Relaxed structures: monolayer BiOI on Hf(10-10)

The learned potential PET-MAD placed the sheet on the contact. DFT then relaxed the sheet and the contact's outer planes.

The sheet on a slab of the contact (Bi16Hf64I16O16), relaxed in r2SCAN+rVV10:
112
Lattice="-7.9689 0 0 -3.9845 -15.9378 0 0 0 32.2312" pbc="T T F"
Hf -10.459 -13.946 7.161
Hf -4.981 -11.953 7.161
Hf -7.471 -9.961 7.161
Hf -1.992 -7.969 7.161
Hf -4.482 -5.977 7.161
Hf -6.973 -3.985 7.161
Hf -1.494 -1.992 7.161
Hf -3.985 0 7.161
Hf -5.23 -14.942 8.041
Hf -7.72 -12.949 8.041
Hf -10.21 -10.957 8.041
Hf -4.731 -8.965 8.041
Hf -7.222 -6.973 8.041
Hf -1.743 -4.981 8.041
Hf -4.234 -2.988 8.041
Hf -6.724 -0.996 8.041
Hf -9.214 -14.942 9.838
Hf -3.735 -12.949 9.838
Hf -6.226 -10.957 9.838
Hf -8.716 -8.965 9.838
Hf -3.237 -6.973 9.838
Hf -5.728 -4.981 9.838
Hf -8.218 -2.988 9.838
Hf -2.739 -0.996 9.838
Hf -6.475 -13.946 10.777
Hf -8.965 -11.953 10.777
Hf -3.486 -9.961 10.777
Hf -5.977 -7.969 10.777
Hf -8.467 -5.977 10.777
Hf -2.988 -3.985 10.777
Hf -5.479 -1.992 10.777
Hf 0 0 10.777
Hf -10.459 -13.946 12.598
Hf -4.981 -11.953 12.598
Hf -7.471 -9.961 12.598
Hf -1.992 -7.969 12.598
Hf -4.482 -5.977 12.598
Hf -6.973 -3.985 12.598
Hf -1.494 -1.992 12.598
Hf -3.985 0 12.598
Hf -5.23 -14.942 13.536
Hf -7.72 -12.949 13.536
Hf -10.21 -10.957 13.536
Hf -4.731 -8.965 13.536
Hf -7.222 -6.973 13.536
Hf -1.743 -4.981 13.536
Hf -4.234 -2.988 13.536
Hf -6.724 -0.996 13.536
Hf -9.231 -14.957 15.34
Hf -3.738 -12.947 15.273
Hf -8.725 -8.96 15.317
Hf -3.231 -6.981 15.324
Hf -8.211 -2.99 15.271
Hf -2.708 -0.983 15.345
Hf -6.283 -10.967 15.355
Hf -5.673 -4.974 15.354
Hf -6.478 -13.923 16.16
Hf -3.549 -9.958 16.216
Hf -5.979 -7.97 16.209
Hf -8.41 -5.981 16.217
Hf -5.462 -2.026 16.161
Hf -11.943 -15.917 16.314
Hf -8.993 -11.997 16.267
Hf -2.96 -3.938 16.259
I -9.943 -13.982 18.544
I -5.762 -9.982 18.462
I -6.241 -5.979 18.474
I -9.764 -10.034 18.579
I -2.241 -5.936 18.559
I -2.125 -1.991 18.603
I -5.929 -13.995 18.941
I -6.137 -1.96 18.918
Bi -7.992 -7.961 20.744
Bi -4.043 -8.004 20.745
Bi -7.997 -12.035 20.773
Bi -3.955 -11.981 20.782
Bi -8.087 -3.986 20.779
Bi -4.043 -3.934 20.764
Bi -4.038 -0.012 20.801
Bi -0.048 -0.011 20.852
O -5.997 -11.968 21.94
O -7.999 -9.964 21.894
O -4.007 -9.96 21.918
O -6.017 -7.984 21.892
O -2.035 -7.983 21.884
O -8.032 -6.006 21.92
O -4.04 -6.002 21.891
O -6.046 -4 21.937
O -8.001 -13.952 22.005
O -4.012 -13.937 21.989
O -9.981 -11.975 21.966
O -2.065 -3.993 21.96
O -8.031 -2.031 21.983
O -4.048 -2.016 21.998
O -6.011 -0.012 22.001
O -2.053 -0.015 21.997
Bi -6.007 -13.939 23.247
Bi -9.972 -9.955 23.185
Bi -6.02 -9.989 23.175
Bi -6.02 -5.975 23.174
Bi -2.067 -6.01 23.184
Bi -6.039 -2.032 23.242
Bi -9.991 -13.963 23.262
Bi -2.057 -2.003 23.255
I -8.004 -7.979 25.014
I -4.033 -7.989 25.013
I -7.997 -11.943 25.061
I -4.008 -11.934 25.053
I -8.037 -4.033 25.051
I -4.045 -4.025 25.058
I -4.031 -0.017 25.09
I -0.047 -0.016 25.087

The sheet on a slab of the contact (Bi16Hf80I16O16), relaxed in r2SCAN+rVV10:
128
Lattice="-7.9689 0 0 -3.9845 -15.9378 0 0 0 35.0093" pbc="T T F"
Hf -9.214 -14.942 7.164
Hf -3.735 -12.949 7.164
Hf -6.226 -10.957 7.164
Hf -8.716 -8.965 7.164
Hf -3.237 -6.973 7.164
Hf -5.728 -4.981 7.164
Hf -8.218 -2.988 7.164
Hf -2.739 -0.996 7.164
Hf -6.475 -13.946 8.04
Hf -8.965 -11.953 8.04
Hf -3.486 -9.961 8.04
Hf -5.977 -7.969 8.04
Hf -8.467 -5.977 8.04
Hf -2.988 -3.985 8.04
Hf -5.479 -1.992 8.04
Hf 0 0 8.04
Hf -10.459 -13.946 9.826
Hf -4.981 -11.953 9.826
Hf -7.471 -9.961 9.826
Hf -1.992 -7.969 9.826
Hf -4.482 -5.977 9.826
Hf -6.973 -3.985 9.826
Hf -1.494 -1.992 9.826
Hf -3.985 0 9.826
Hf -5.23 -14.942 10.766
Hf -7.72 -12.949 10.766
Hf -10.21 -10.957 10.766
Hf -4.731 -8.965 10.766
Hf -7.222 -6.973 10.766
Hf -1.743 -4.981 10.766
Hf -4.234 -2.988 10.766
Hf -6.724 -0.996 10.766
Hf -9.214 -14.942 12.602
Hf -3.735 -12.949 12.602
Hf -6.226 -10.957 12.602
Hf -8.716 -8.965 12.602
Hf -3.237 -6.973 12.602
Hf -5.728 -4.981 12.602
Hf -8.218 -2.988 12.602
Hf -2.739 -0.996 12.602
Hf -6.475 -13.946 13.532
Hf -8.965 -11.953 13.532
Hf -3.486 -9.961 13.532
Hf -5.977 -7.969 13.532
Hf -8.467 -5.977 13.532
Hf -2.988 -3.985 13.532
Hf -5.479 -1.992 13.532
Hf 0 0 13.532
Hf -10.459 -13.946 15.362
Hf -4.981 -11.953 15.362
Hf -7.471 -9.961 15.362
Hf -1.992 -7.969 15.362
Hf -4.482 -5.977 15.362
Hf -6.973 -3.985 15.362
Hf -1.494 -1.992 15.362
Hf -3.985 0 15.362
Hf -5.23 -14.942 16.303
Hf -7.72 -12.949 16.303
Hf -10.21 -10.957 16.303
Hf -4.731 -8.965 16.303
Hf -7.222 -6.973 16.303
Hf -1.743 -4.981 16.303
Hf -4.234 -2.988 16.303
Hf -6.724 -0.996 16.303
Hf -3.735 -12.946 18.027
Hf -8.213 -2.991 18.025
Hf -9.229 -14.956 18.104
Hf -6.281 -10.966 18.117
Hf -8.725 -8.957 18.076
Hf -3.232 -6.982 18.084
Hf -5.673 -4.974 18.118
Hf -2.712 -0.984 18.107
Hf -6.476 -13.922 18.918
Hf -5.466 -2.027 18.919
Hf -8.99 -11.992 19.018
Hf -3.547 -9.956 18.971
Hf -5.978 -7.97 18.966
Hf -8.411 -5.982 18.972
Hf -2.961 -3.94 19.014
Hf -11.944 -15.919 19.058
I -5.76 -9.985 21.215
I -6.239 -5.975 21.226
I -9.943 -13.988 21.309
I -9.758 -10.033 21.333
I -2.243 -5.938 21.314
I -2.118 -1.986 21.358
I -5.929 -13.991 21.701
I -6.129 -1.965 21.681
Bi -7.995 -12.036 23.532
Bi -3.953 -11.981 23.544
Bi -7.987 -7.963 23.505
Bi -4.041 -8.001 23.506
Bi -8.082 -3.986 23.541
Bi -4.038 -3.932 23.524
Bi -4.034 -0.012 23.56
Bi -0.044 -0.011 23.608
O -2.031 -7.983 24.642
O -4.009 -13.937 24.748
O -9.978 -11.974 24.725
O -5.993 -11.968 24.699
O -7.996 -9.962 24.655
O -4.004 -9.96 24.677
O -6.013 -7.984 24.652
O -8.027 -6.006 24.679
O -4.036 -6.003 24.652
O -6.043 -3.999 24.696
O -2.061 -3.993 24.719
O -8.027 -2.03 24.743
O -7.998 -13.951 24.765
O -4.044 -2.016 24.758
O -6.007 -0.012 24.761
O -2.049 -0.014 24.758
Bi -9.968 -9.954 25.945
Bi -6.015 -9.99 25.935
Bi -6.017 -5.974 25.934
Bi -2.064 -6.011 25.944
Bi -9.987 -13.964 26.023
Bi -6.003 -13.94 26.006
Bi -6.035 -2.029 26.002
Bi -2.053 -2.001 26.015
I -7.993 -11.94 27.819
I -4.004 -11.932 27.813
I -8.001 -7.978 27.773
I -4.029 -7.988 27.773
I -8.033 -4.033 27.81
I -4.041 -4.026 27.816
I -0.043 -0.015 27.847
I -4.027 -0.016 27.852
